Relaxed structures from a DFT study of a Ga dangling bond (backed by two As and one O) near the interface of Al2O3 on cation-terminated In0.5Ga0.5As(001)

They can include metastable forms and reference structures, such as a clean host or a free molecule. Learned potentials proposed many of the starting structures, and made any amorphous part.

A reaction's end (Al58As48Ga28H2In28O98), relaxed in r2SCAN:
262
Lattice="11.849 0 0 0 11.7451 0 0.4268 0.5867 31.418" pbc="T T T"
In 6.54 5.629 0.021
In 0.474 0.114 0.061
Ga 9.11 3.136 0.103
O 7.892 10.597 0.132
Ga 2.676 3.311 0.243
In 11.444 6.608 0.275
In 6.149 0.065 0.457
Ga 2.926 9.174 0.862
Ga 8.991 9.279 0.853
As 4.399 4.744 1.519
As 7.665 1.814 1.662
As 10.274 4.715 1.665
As 7.551 7.471 1.749
As 1.697 1.669 1.829
As 1.565 7.471 1.833
As 10.566 10.782 1.889
As 4.442 10.634 2.01
In 0.069 3.224 3.125
In 5.942 3.274 3.082
Ga 9.04 0.37 3.229
Ga 3.125 6.088 3.193
Ga 8.903 6.08 3.248
In 6.02 8.968 3.288
In 0.102 9.119 3.322
Ga 3.026 0.354 3.399
As 1.71 4.641 4.638
As 7.657 10.546 4.63
As 4.482 1.804 4.723
As 10.33 1.845 4.718
As 7.541 4.635 4.698
As 4.355 7.598 4.736
As 10.317 7.577 4.68
As 1.707 10.553 4.798
In 6.058 0.251 6.138
In 0.117 6.132 6.123
Ga 8.98 9.08 6.137
In 11.91 0.317 6.169
Ga 3.06 3.224 6.163
Ga 8.943 3.234 6.189
In 5.997 6.143 6.176
Ga 3.05 9.087 6.234
As 7.612 1.735 7.649
As 1.691 1.763 7.633
As 4.404 4.68 7.649
As 10.344 4.692 7.622
As 1.672 7.606 7.65
As 7.604 7.636 7.622
As 4.442 10.564 7.644
As 10.327 10.552 7.618
Ga 3.055 0.286 9.09
Ga 8.98 0.266 9.104
In 6.012 3.214 9.11
In 11.929 3.216 9.11
Ga 3.046 6.144 9.101
Ga 8.987 6.168 9.075
In 6.012 9.086 9.124
In 11.912 9.085 9.099
As 1.666 10.566 10.545
As 4.41 1.75 10.572
As 10.348 1.727 10.581
As 1.665 4.713 10.569
As 7.626 4.709 10.552
As 4.421 7.582 10.575
As 10.341 7.598 10.582
As 7.62 10.549 10.581
In 6.052 0.315 12.035
Ga 3.033 3.241 11.998
Ga 8.993 3.243 12.011
Ga 3.007 9.054 11.968
Ga 8.965 9.052 12.034
In 11.941 0.263 12.077
In 6.05 6.154 12.077
In 11.941 6.156 12.094
As 4.397 10.516 13.359
As 1.659 1.833 13.486
As 7.634 1.828 13.494
As 4.416 4.666 13.489
As 10.318 10.496 13.502
As 10.361 4.652 13.553
As 7.656 7.6 13.581
As 1.67 7.662 13.554
Ga 3.077 0.285 14.746
Ga 8.996 0.307 14.89
Ga 3.058 6.136 14.933
In 5.99 9.152 14.898
In 5.972 3.207 15.013
In 11.936 3.229 15.111
Ga 9.021 6.08 15.069
In 11.81 9.006 15.073
As 1.615 10.717 16.208
As 4.503 1.479 16.332
As 7.466 10.78 16.305
As 4.503 7.575 16.382
As 10.374 1.591 16.5
As 7.649 4.555 16.531
As 1.777 4.725 16.488
As 10.385 7.449 16.686
Ga 2.908 9.07 17.407
Ga 8.766 9.13 17.497
Ga 3.08 2.923 17.624
In 6.425 6.46 17.795
In 0.436 0.496 18.021
Ga 8.886 2.834 18.004
O 1.535 8.019 18.15
In 6.095 0.407 18.281
In 0.507 6.202 18.309
O 7.388 8.18 18.389
O 1.632 2.138 18.58
O 7.865 1.507 18.925
O 4.352 3.345 18.938
H 9.653 3.72 19.02
O 2.829 10.038 19.087
O 8.765 10.183 19.12
O 3.387 6.035 19.507
O 4.35 0.715 19.597
Al 1.373 9.002 19.588
O 5.746 10.265 19.672
O 0.75 4.637 19.764
Al 4.599 4.852 19.782
O 6.089 5.845 19.789
Al 7.24 9.314 19.76
O 11.521 9.35 19.833
O 11.685 11.776 19.954
Al 1.176 2.968 20.068
Al 10.214 10.657 20.125
Al 4.061 10.801 20.143
O 11.817 6.972 20.47
Al 4.401 2.26 20.572
Al 8.042 1.486 20.746
O 11.492 2.514 20.817
O 6.302 2.216 20.896
O 2.292 8.332 20.946
Al 3.126 6.825 20.994
O 9.605 0.504 21.113
O 2.627 2.941 21.084
Al 0.49 5.526 21.25
O 7.225 8.224 21.194
Al 11.035 8.354 21.335
O 4.781 4.037 21.369
Al 6.229 6.726 21.358
O 9.619 9.556 21.412
O 8.596 3.109 21.5
Al 11.455 0.858 21.632
O 3.224 10.628 21.799
Al 10.325 3.296 21.942
Al 6.739 3.701 21.907
O 7.374 11.934 21.915
O 2.156 5.672 21.992
O 4.581 6.94 21.983
O 4.335 1.211 22.169
O 10.99 4.919 22.233
O 1.281 0.931 22.384
Al 3.101 4.087 22.433
O 6.958 5.45 22.357
O 9.927 7.402 22.468
Al 8.525 8.565 22.494
O 0.368 9.061 22.521
Al 2.187 9.257 22.469
Al 6.015 1.098 22.606
Al 9.01 11.5 22.804
Al 2.906 12.115 22.816
O 10.893 11.45 23.029
O 11.043 2.324 23.246
O 6.549 2.706 23.358
Al 10.309 6.039 23.489
O 1.637 3.752 23.605
O 2.912 8.105 23.633
O 4.191 4.754 23.695
O 8.579 9.973 23.67
Al 1.074 2.065 23.791
Al 3.839 6.564 23.801
O 7.636 7.695 23.83
Al 11.836 10.231 23.817
O 8.863 1.176 23.947
Al 7.297 5.997 24.046
O 1.821 10.338 24.069
O 8.979 5.183 24.238
O 6.197 0.466 24.373
O 2.829 1.291 24.357
O 11.785 6.365 24.438
Al 7.357 1.784 24.602
Al 1.215 5.111 24.727
O 5.317 6.813 24.728
Al 10.342 1.678 24.895
Al 8.203 8.943 25.096
Al 2.431 8.984 25.097
O 12.121 1.449 25.232
Al 5.069 4.646 25.24
O 6.829 4.786 25.248
O 11.048 9.556 25.236
O 2.663 5.944 25.251
O 6.381 9.545 25.39
O 9.501 7.565 25.554
Al 8.565 4.142 25.708
Al 11.432 7.771 25.705
O 10.265 3.357 25.779
Al 6.103 11.226 25.848
Al 3.722 1.459 25.882
Al 5.424 8.159 25.892
O 4.659 3.021 25.964
O 7.856 2.521 26.071
O 1.273 8.315 26.214
O 3.756 8.755 26.217
O 9.775 0.496 26.268
O 1.064 4.303 26.308
O 4.597 11.798 26.538
O 8.616 9.699 26.695
Al 10.311 10.505 26.698
Al 0.766 1.046 26.841
O 4.563 5.356 26.903
Al 2.649 5.104 27.019
O 2.422 1.487 27.123
Al 11.446 3.664 27.088
Al 9.403 6.648 27.056
O 11.167 6.564 27.051
O 6.596 7.47 27.082
O 12.122 11.172 27.063
O 6.971 12.048 27.203
O 8.753 5.036 27.256
Al 8.485 1.27 27.364
Al 2.625 8.094 27.598
Al 4.888 3.658 27.735
O 11.575 2.067 27.868
O 1.945 6.45 27.983
Al 7.65 8.833 28.034
Al 5.626 6.327 28.128
O 3.133 3.807 28.207
O 10.841 9.448 28.212
O 4.189 7.555 28.41
O 6.074 9.707 28.441
Al 5.439 12.097 28.354
O 4.941 2.086 28.469
O 8.839 2.656 28.54
O 6.298 4.607 28.474
Al 12.134 6.203 28.45
O 8.885 7.459 28.466
Al 12.229 10.415 28.623
Al 8.043 4.211 28.722
O 11.772 4.492 28.686
O 1.978 9.521 28.691
Al 3.107 1.951 28.758
O 9.255 12.04 28.815
O 3.733 11.897 29.146
Al 10.568 1.417 29.223
Al 5.212 8.561 29.433
Al 10.009 8.471 29.462
O 8.452 9.495 29.523
O 6.206 7.11 29.747
O 11.453 7.181 29.681
O 11.763 11.773 29.72
Al 3.041 10.47 29.765
Al 8.094 11.154 29.79
O 6.538 12.023 29.832
O 1.743 2.13 29.917
Al 0.657 3.534 30.021
O 8.346 4.744 30.436
O 10.909 2.677 30.571
O 4.195 9.377 30.589
H 4.145 3.254 30.692
O 1.505 4.651 31.068
O 10.472 8.812 31.182
O 2.151 10.778 31.249

A reaction's end (Al58As48Ga28H2In28O98), relaxed in r2SCAN:
262
Lattice="11.849 0 0 0 11.7451 0 0.4268 0.5867 31.418" pbc="T T T"
In 6.555 5.621 0.025
In 0.482 0.103 0.066
Ga 9.117 3.131 0.106
O 7.898 10.592 0.141
Ga 2.681 3.31 0.24
In 11.459 6.598 0.276
In 6.154 0.061 0.462
Ga 2.931 9.165 0.869
Ga 9.001 9.273 0.853
As 4.403 4.746 1.505
As 7.667 1.815 1.657
As 10.276 4.714 1.661
As 7.554 7.471 1.739
As 1.701 1.668 1.822
As 1.569 7.465 1.835
As 10.57 10.783 1.883
As 4.443 10.635 2.007
In 0.072 3.223 3.111
In 5.94 3.276 3.068
Ga 9.043 0.373 3.216
Ga 3.134 6.084 3.182
Ga 8.905 6.085 3.236
In 6.024 8.967 3.275
In 0.104 9.12 3.311
Ga 3.028 0.357 3.39
As 1.715 4.64 4.617
As 7.66 10.55 4.607
As 4.482 1.809 4.708
As 10.33 1.848 4.699
As 7.537 4.644 4.675
As 4.357 7.601 4.718
As 10.315 7.585 4.665
As 1.705 10.558 4.78
In 6.061 0.255 6.111
In 11.911 0.324 6.149
Ga 3.058 3.227 6.145
In 0.124 6.138 6.089
Ga 8.981 9.094 6.117
Ga 8.941 3.246 6.152
In 5.998 6.15 6.157
Ga 3.049 9.093 6.207
As 1.689 1.769 7.614
As 7.609 1.756 7.606
As 4.399 4.688 7.62
As 10.349 4.697 7.573
As 1.667 7.616 7.614
As 7.602 7.65 7.594
As 4.439 10.572 7.607
As 10.322 10.571 7.597
Ga 9.003 6.181 9.016
Ga 3.059 0.29 9.059
Ga 8.978 0.309 9.065
In 6.001 3.214 9.076
In 11.915 3.224 9.075
Ga 3.038 6.156 9.06
In 6.004 9.1 9.089
In 11.911 9.097 9.064
As 4.408 1.753 10.544
As 1.66 4.718 10.523
As 7.642 4.717 10.48
As 4.409 7.592 10.531
As 10.339 7.602 10.533
As 1.67 10.572 10.505
As 7.596 10.607 10.514
As 10.339 1.756 10.564
Ga 3.001 9.057 11.936
Ga 8.967 9.127 11.916
In 11.949 0.277 12.03
In 6.057 0.35 12.031
Ga 3.024 3.246 11.956
Ga 8.964 3.275 11.986
In 6.057 6.142 11.979
In 11.956 6.168 12.042
As 4.373 10.537 13.32
As 4.461 4.654 13.407
As 7.565 7.732 13.43
As 10.321 10.504 13.416
As 1.641 1.853 13.456
As 7.65 1.851 13.5
As 10.338 4.71 13.533
As 1.659 7.676 13.525
Ga 3.013 11.998 14.727
Ga 3.14 6.164 14.815
Ga 9.24 6.557 14.763
Ga 9.062 0.322 14.872
In 5.972 9.244 14.91
In 5.91 3.151 15.009
In 11.755 9.018 15.036
In 11.83 3.158 15.097
H 8.394 4.944 15.876
As 1.993 4.494 16.236
As 1.542 10.709 16.202
As 4.54 1.314 16.316
As 7.497 10.822 16.298
As 4.439 7.645 16.358
As 10.31 1.621 16.552
As 10.398 7.458 16.698
As 7.39 4.314 16.855
Ga 2.809 9.108 17.459
Ga 8.762 9.135 17.459
Ga 3.153 2.727 17.621
In 6.352 6.514 17.737
In 0.383 0.496 18.022
O 1.514 7.894 18.165
In 1.525 5.851 18.287
In 6.132 12.083 18.348
O 7.37 8.175 18.351
Ga 9.075 2.898 18.492
O 1.631 2.135 18.593
O 4.352 3.321 18.942
O 7.867 1.356 19.027
O 2.719 9.981 19.12
O 8.733 10.141 19.14
O 3.331 5.987 19.545
O 4.324 0.683 19.623
Al 1.203 8.694 19.699
Al 7.208 9.282 19.74
O 5.687 10.2 19.668
O 0.786 4.641 19.817
Al 4.616 4.812 19.797
O 6.02 5.897 19.764
O 11.421 9.331 19.835
O 11.639 11.777 19.961
Al 1.184 2.943 20.102
Al 10.17 10.66 20.132
Al 3.985 10.751 20.126
Al 4.405 2.222 20.607
O 12.052 7.143 20.629
Al 8.02 1.43 20.811
O 11.497 2.515 20.843
O 6.294 2.202 20.943
O 2.413 8.344 20.976
O 2.639 2.921 21.105
Al 3.16 6.814 21.082
O 9.601 0.503 21.177
O 7.239 8.21 21.19
Al 0.508 5.582 21.271
O 4.778 4.036 21.382
Al 6.252 6.71 21.358
Al 11.018 8.416 21.41
O 8.589 3.089 21.548
O 9.603 9.624 21.492
Al 11.441 0.845 21.648
O 3.229 10.644 21.823
Al 6.768 3.672 21.947
Al 10.327 3.307 21.958
O 2.187 5.649 22.03
O 4.62 6.902 22.015
O 7.356 11.901 21.974
O 4.327 1.225 22.214
O 10.982 4.954 22.201
O 1.272 0.928 22.404
O 6.977 5.432 22.354
Al 3.113 4.06 22.464
O 9.921 7.424 22.476
Al 8.504 8.581 22.518
O 0.399 9.138 22.526
Al 2.221 9.272 22.485
Al 6.003 1.08 22.654
Al 9.019 11.471 22.84
Al 2.899 12.116 22.841
O 10.9 11.478 23.101
O 11.039 2.353 23.276
O 6.543 2.694 23.401
Al 10.306 6.05 23.491
O 1.638 3.745 23.621
O 2.926 8.094 23.649
O 4.202 4.728 23.727
O 8.568 9.965 23.722
Al 1.063 2.064 23.809
O 7.633 7.684 23.839
Al 3.841 6.539 23.85
Al 11.873 10.268 23.861
O 8.855 1.164 23.974
Al 7.294 5.987 24.053
O 1.859 10.345 24.109
O 8.986 5.178 24.24
O 6.182 0.457 24.413
O 2.821 1.29 24.382
O 11.789 6.363 24.435
Al 7.355 1.765 24.639
Al 1.213 5.104 24.74
O 5.332 6.8 24.744
Al 10.342 1.661 24.905
Al 8.201 8.924 25.125
Al 2.448 8.973 25.116
O 12.12 1.439 25.249
O 11.063 9.548 25.248
Al 5.091 4.596 25.258
O 6.843 4.77 25.255
O 2.662 5.937 25.264
O 6.383 9.528 25.414
O 9.506 7.554 25.562
Al 8.576 4.131 25.715
Al 11.441 7.767 25.714
O 10.268 3.346 25.793
Al 3.724 1.435 25.903
Al 5.433 8.14 25.913
Al 6.103 11.205 25.879
O 4.678 2.987 25.988
O 7.86 2.515 26.099
O 1.283 8.301 26.224
O 3.767 8.734 26.237
O 1.067 4.293 26.318
O 9.779 12.228 26.287
O 4.595 11.775 26.569
O 8.621 9.681 26.719
Al 10.314 10.492 26.713
Al 0.77 1.034 26.856
O 4.571 5.331 26.907
Al 2.656 5.088 27.031
O 2.425 1.474 27.142
Al 11.45 3.65 27.098
Al 9.411 6.637 27.065
O 11.176 6.554 27.055
O 6.609 7.448 27.094
O 12.13 11.159 27.072
O 6.974 12.038 27.22
O 8.759 5.026 27.264
Al 8.491 1.258 27.382
Al 2.631 8.077 27.612
Al 4.893 3.639 27.756
O 11.579 2.056 27.882
O 1.951 6.433 27.993
Al 5.634 6.308 28.137
Al 7.657 8.813 28.055
O 3.138 3.793 28.219
O 10.847 9.437 28.222
O 4.196 7.531 28.42
Al 5.439 12.085 28.372
O 4.944 2.072 28.495
O 6.304 4.59 28.485
Al 12.139 6.19 28.456
O 8.896 7.444 28.479
O 6.079 9.686 28.451
O 8.849 2.645 28.559
Al 0.388 10.402 28.632
Al 8.052 4.2 28.729
O 11.773 4.482 28.694
O 1.985 9.505 28.699
Al 3.11 1.936 28.776
O 9.259 12.027 28.83
Al 10.572 1.406 29.236
O 3.734 11.885 29.166
Al 5.216 8.542 29.443
Al 10.02 8.459 29.473
O 8.458 9.479 29.541
O 11.462 7.171 29.684
O 11.77 11.762 29.725
O 6.218 7.096 29.75
Al 3.045 10.454 29.775
Al 8.098 11.139 29.801
O 6.54 12.003 29.842
O 1.745 2.123 29.928
Al 0.659 3.526 30.029
O 8.355 4.741 30.439
O 10.915 2.668 30.581
O 4.199 9.359 30.596
H 4.149 3.25 30.689
O 1.509 4.651 31.067
O 10.489 8.805 31.189
O 2.151 10.761 31.256

A reaction's end (Al58As48Ga28H2In28O98), relaxed in HSE06:
262
Lattice="11.849 0 0 0 11.7451 0 0.4268 0.5867 31.418" pbc="T T T"
In 6.512 5.638 0.027
In 0.502 0.101 0.077
Ga 9.086 3.129 0.076
O 7.874 10.583 0.126
Ga 2.671 3.302 0.239
In 11.418 6.61 0.274
In 6.146 0.05 0.462
Ga 2.931 9.161 0.847
Ga 8.971 9.268 0.844
As 4.402 4.728 1.525
As 7.657 1.805 1.658
As 10.266 4.701 1.653
As 1.695 1.668 1.836
As 1.551 7.468 1.823
As 7.538 7.459 1.758
As 10.563 10.767 1.879
As 4.445 10.617 2.014
In 0.06 3.22 3.122
In 5.945 3.263 3.085
Ga 9.04 0.363 3.222
Ga 3.116 6.081 3.186
Ga 8.903 6.068 3.245
In 6.017 8.958 3.298
In 0.098 9.113 3.319
Ga 3.028 0.343 3.4
As 1.7 4.635 4.635
As 7.653 10.539 4.629
As 4.486 1.796 4.724
As 10.332 1.835 4.716
As 7.537 4.626 4.699
As 4.353 7.585 4.736
As 10.32 7.568 4.678
As 1.699 10.545 4.797
In 6.058 0.244 6.139
In 0.115 6.125 6.122
Ga 8.979 9.073 6.136
In 11.908 0.31 6.168
Ga 3.056 3.218 6.161
Ga 8.942 3.225 6.189
In 5.995 6.133 6.175
Ga 3.046 9.077 6.232
As 1.685 1.756 7.633
As 4.406 4.672 7.648
As 10.348 4.685 7.621
As 7.598 7.627 7.62
As 10.33 10.546 7.617
As 4.444 10.556 7.641
As 7.607 1.727 7.65
As 1.665 7.598 7.65
Ga 3.054 0.279 9.089
Ga 8.98 0.259 9.105
In 6.01 3.207 9.109
In 11.928 3.211 9.108
Ga 3.045 6.138 9.102
Ga 8.984 6.161 9.074
In 6.011 9.079 9.121
In 11.911 9.08 9.098
As 1.661 10.559 10.546
As 4.413 1.743 10.571
As 10.351 1.722 10.581
As 1.66 4.705 10.57
As 7.619 4.702 10.552
As 4.425 7.578 10.576
As 10.344 7.594 10.58
As 7.614 10.542 10.58
In 6.049 0.308 12.034
Ga 3.032 3.232 12
Ga 8.991 3.235 12.01
Ga 3.008 9.049 11.971
Ga 8.963 9.047 12.034
In 11.941 0.26 12.076
In 6.049 6.148 12.076
In 11.941 6.154 12.09
As 4.399 10.514 13.364
As 1.655 1.824 13.49
As 7.627 1.82 13.494
As 4.418 4.661 13.488
As 10.362 4.651 13.547
As 10.32 10.494 13.5
As 7.65 7.595 13.581
As 1.666 7.657 13.555
Ga 3.077 0.28 14.76
Ga 8.992 0.3 14.892
Ga 3.058 6.13 14.935
In 5.989 9.149 14.897
In 5.971 3.204 15.009
In 11.934 3.232 15.102
Ga 9.021 6.076 15.067
In 11.812 9.01 15.067
As 1.606 10.715 16.223
As 4.511 1.482 16.34
As 7.463 10.768 16.312
As 4.506 7.573 16.379
As 10.371 1.604 16.49
As 7.64 4.556 16.527
As 1.77 4.717 16.491
As 10.395 7.446 16.677
Ga 2.906 9.062 17.415
Ga 8.766 9.113 17.5
Ga 3.078 2.92 17.639
In 6.418 6.455 17.8
In 0.42 0.514 18.012
Ga 8.871 2.83 18.007
O 1.536 8.011 18.162
In 6.099 0.399 18.282
In 0.508 6.2 18.307
O 7.386 8.168 18.39
O 1.627 2.137 18.588
O 7.854 1.502 18.93
O 4.346 3.342 18.951
H 9.638 3.723 19.022
O 2.845 10.023 19.094
O 8.773 10.161 19.12
O 3.388 6.027 19.521
O 4.367 0.709 19.602
Al 1.383 8.994 19.597
O 5.756 10.264 19.675
O 0.741 4.634 19.764
Al 4.595 4.845 19.798
O 6.082 5.84 19.788
Al 7.244 9.302 19.758
O 11.54 9.353 19.853
O 11.666 11.78 19.932
Al 1.178 2.97 20.077
Al 10.217 10.645 20.128
Al 4.071 10.797 20.147
O 11.818 6.968 20.466
Al 4.407 2.256 20.58
Al 8.043 1.484 20.752
O 11.498 2.509 20.827
O 6.306 2.217 20.903
Al 3.125 6.818 21.004
O 2.3 8.328 20.953
O 9.604 0.494 21.113
O 2.629 2.941 21.091
Al 0.485 5.523 21.248
O 7.224 8.213 21.192
Al 11.043 8.348 21.339
O 4.784 4.03 21.381
Al 6.228 6.717 21.357
O 9.622 9.538 21.404
O 8.603 3.102 21.5
Al 11.457 0.847 21.62
O 3.224 10.631 21.798
Al 10.329 3.289 21.948
Al 6.744 3.694 21.912
O 7.381 11.942 21.925
O 2.149 5.667 21.994
O 4.583 6.932 21.985
O 4.342 1.204 22.173
O 10.99 4.915 22.234
O 1.28 0.932 22.384
Al 3.099 4.09 22.438
O 6.964 5.444 22.353
O 9.931 7.395 22.468
Al 8.529 8.554 22.489
O 0.375 9.048 22.526
Al 2.191 9.258 22.469
Al 6.022 1.099 22.612
Al 9.019 11.496 22.801
Al 2.906 12.119 22.815
O 10.904 11.438 23.007
O 11.042 2.33 23.259
O 6.564 2.699 23.357
Al 10.312 6.037 23.492
O 1.638 3.751 23.609
O 2.918 8.105 23.628
O 4.187 4.763 23.696
O 8.585 9.964 23.657
Al 1.066 2.066 23.786
Al 3.839 6.567 23.802
O 7.636 7.692 23.829
Al 11.841 10.225 23.809
O 8.884 1.158 23.953
Al 7.312 5.991 24.04
O 1.823 10.331 24.062
O 8.983 5.183 24.243
O 6.212 0.466 24.379
O 2.828 1.288 24.357
O 11.783 6.363 24.442
Al 7.379 1.775 24.591
Al 1.215 5.112 24.725
O 5.307 6.818 24.736
Al 10.341 1.693 24.914
Al 8.207 8.947 25.088
Al 2.431 8.978 25.088
O 12.12 1.463 25.235
Al 5.065 4.67 25.243
O 6.826 4.795 25.242
O 2.659 5.946 25.247
O 11.056 9.564 25.234
O 6.386 9.556 25.396
O 9.506 7.573 25.548
Al 8.562 4.151 25.719
Al 11.431 7.775 25.702
O 10.267 3.371 25.798
Al 3.725 1.476 25.881
Al 5.426 8.169 25.892
Al 6.117 11.239 25.863
O 7.87 2.525 26.047
O 4.646 3.045 25.966
O 1.275 8.318 26.207
O 3.755 8.765 26.207
O 9.781 0.512 26.291
O 1.061 4.316 26.309
O 4.616 11.83 26.543
O 8.625 9.71 26.68
Al 10.317 10.516 26.691
Al 0.771 1.058 26.837
O 4.551 5.373 26.902
Al 2.643 5.116 27.014
O 2.424 1.495 27.12
Al 11.452 3.672 27.096
O 11.163 6.578 27.054
Al 9.4 6.665 27.053
O 6.593 7.483 27.083
O 12.127 11.186 27.059
O 6.983 12.064 27.218
O 8.732 5.065 27.254
Al 8.489 1.306 27.38
Al 2.63 8.103 27.588
Al 4.87 3.68 27.733
O 11.584 2.074 27.875
O 1.945 6.463 27.978
Al 7.658 8.854 28.022
Al 5.615 6.347 28.125
O 3.121 3.821 28.204
O 10.852 9.463 28.204
Al 12.135 6.215 28.446
O 4.19 7.574 28.399
O 6.088 9.714 28.441
Al 5.444 12.135 28.355
O 4.933 2.113 28.472
O 8.754 2.695 28.525
O 6.269 4.637 28.477
O 8.886 7.481 28.461
Al 0.401 10.413 28.605
Al 8.007 4.246 28.72
O 11.778 4.503 28.688
O 1.995 9.536 28.676
Al 3.104 1.965 28.754
O 9.267 12.09 28.847
O 3.742 11.914 29.139
Al 10.638 1.376 29.242
Al 10.014 8.488 29.449
Al 5.219 8.572 29.421
O 8.472 9.53 29.494
O 11.467 7.198 29.678
O 11.802 11.756 29.725
O 6.192 7.117 29.753
Al 3.057 10.483 29.752
Al 8.091 11.179 29.781
O 6.535 12.042 29.838
O 1.739 2.129 29.915
Al 0.655 3.533 30.019
O 8.315 4.762 30.442
O 10.902 2.675 30.555
O 4.202 9.384 30.575
H 4.145 3.244 30.688
O 1.502 4.636 31.074
O 10.447 8.794 31.179
O 2.172 10.782 31.239
